Relaxed structures from a DFT study of atomic C adsorbed on W(110)

They can include metastable forms and reference structures, such as a clean host or a free molecule. Learned potentials proposed many of the starting structures, and made any amorphous part.

A slab (CW64), relaxed in rev-vdW-DF2 with the first 32 atoms held:
65
Lattice="10.9878 0 0 -3.6626 10.3594 0 0 0 20" pbc="T T F"
W 0 0 6
W 2.747 0 6
W 5.494 0 6
W 8.241 0 6
W -0.916 2.59 6
W 1.831 2.59 6
W 4.578 2.59 6
W 7.325 2.59 6
W -1.831 5.18 6
W 0.916 5.18 6
W 3.663 5.18 6
W 6.41 5.18 6
W -2.747 7.769 6
W 0 7.769 6
W 2.747 7.769 6
W 5.494 7.769 6
W 0.916 1.295 8.243
W 3.663 1.295 8.243
W 6.41 1.295 8.243
W 9.156 1.295 8.243
W 0 3.885 8.243
W 2.747 3.885 8.243
W 5.494 3.885 8.243
W 8.241 3.885 8.243
W -0.916 6.475 8.243
W 1.831 6.475 8.243
W 4.578 6.475 8.243
W 7.325 6.475 8.243
W -1.831 9.064 8.243
W 0.916 9.064 8.243
W 3.663 9.064 8.243
W 6.41 9.064 8.243
W 8.267 0.036 10.449
W 0.89 5.143 10.449
W 0.024 -0.001 10.488
W 5.517 -0.001 10.507
W -0.915 2.59 10.479
W 1.84 2.568 10.488
W 4.578 2.59 10.485
W 7.317 2.612 10.488
W 3.64 5.18 10.507
W 6.383 5.198 10.493
W 9.133 5.18 10.488
W 0.008 7.748 10.507
W -2.747 7.769 10.485
W 2.747 7.769 10.506
W 5.486 7.791 10.507
W -0.889 10.341 10.493
W 0.947 1.273 12.672
W 3.682 1.254 12.673
W 6.399 1.402 12.665
W 9.2 1.356 12.664
W -0.043 3.824 12.664
W 2.758 3.778 12.665
W 5.475 3.925 12.673
W 8.21 3.907 12.672
W 1.618 6.172 12.699
W -1.02 6.449 12.665
W 4.51 6.523 12.658
W 7.281 6.479 12.673
W 0.985 9.016 12.658
W -1.786 9.06 12.673
W 6.515 9.09 12.665
W 3.877 9.367 12.699
C 2.747 7.769 13.1

A slab (CW64), relaxed in rev-vdW-DF2 with the first 32 atoms held:
65
Lattice="10.9878 0 0 -3.6626 10.3594 0 0 0 20" pbc="T T F"
W 0 0 6
W 2.747 0 6
W 5.494 0 6
W 8.241 0 6
W -0.916 2.59 6
W 1.831 2.59 6
W 4.578 2.59 6
W 7.325 2.59 6
W -1.831 5.18 6
W 0.916 5.18 6
W 3.663 5.18 6
W 6.41 5.18 6
W -2.747 7.769 6
W 0 7.769 6
W 2.747 7.769 6
W 5.494 7.769 6
W 0.916 1.295 8.243
W 3.663 1.295 8.243
W 6.41 1.295 8.243
W 9.156 1.295 8.243
W 0 3.885 8.243
W 2.747 3.885 8.243
W 5.494 3.885 8.243
W 8.241 3.885 8.243
W -0.916 6.475 8.243
W 1.831 6.475 8.243
W 4.578 6.475 8.243
W 7.325 6.475 8.243
W -1.831 9.064 8.243
W 0.916 9.064 8.243
W 3.663 9.064 8.243
W 6.41 9.064 8.243
W 10.046 2.553 10.449
W 2.773 7.806 10.449
W 2.747 0 10.485
W 5.485 0.022 10.488
W 8.241 0 10.478
W 1.808 2.591 10.507
W 4.552 2.609 10.493
W 7.302 2.591 10.488
W -1.823 5.158 10.507
W 0.916 5.18 10.506
W 3.655 5.201 10.507
W 6.41 5.18 10.485
W -2.72 7.751 10.493
W 0.023 7.769 10.507
W 5.517 7.769 10.488
W -3.654 10.338 10.488
W 0.926 1.188 12.666
W 9.114 1.235 12.664
W 3.643 1.336 12.673
W 6.379 1.317 12.672
W -0.213 3.583 12.7
W 2.678 3.934 12.658
W 5.449 3.889 12.673
W 8.136 3.86 12.665
W -0.847 6.427 12.658
W 4.684 6.5 12.666
W 7.371 6.47 12.673
W 2.046 6.778 12.7
W -1.812 9.024 12.673
W 6.44 9.043 12.672
W 3.707 9.127 12.665
W 0.904 9.172 12.666
C 0.916 5.181 13.101
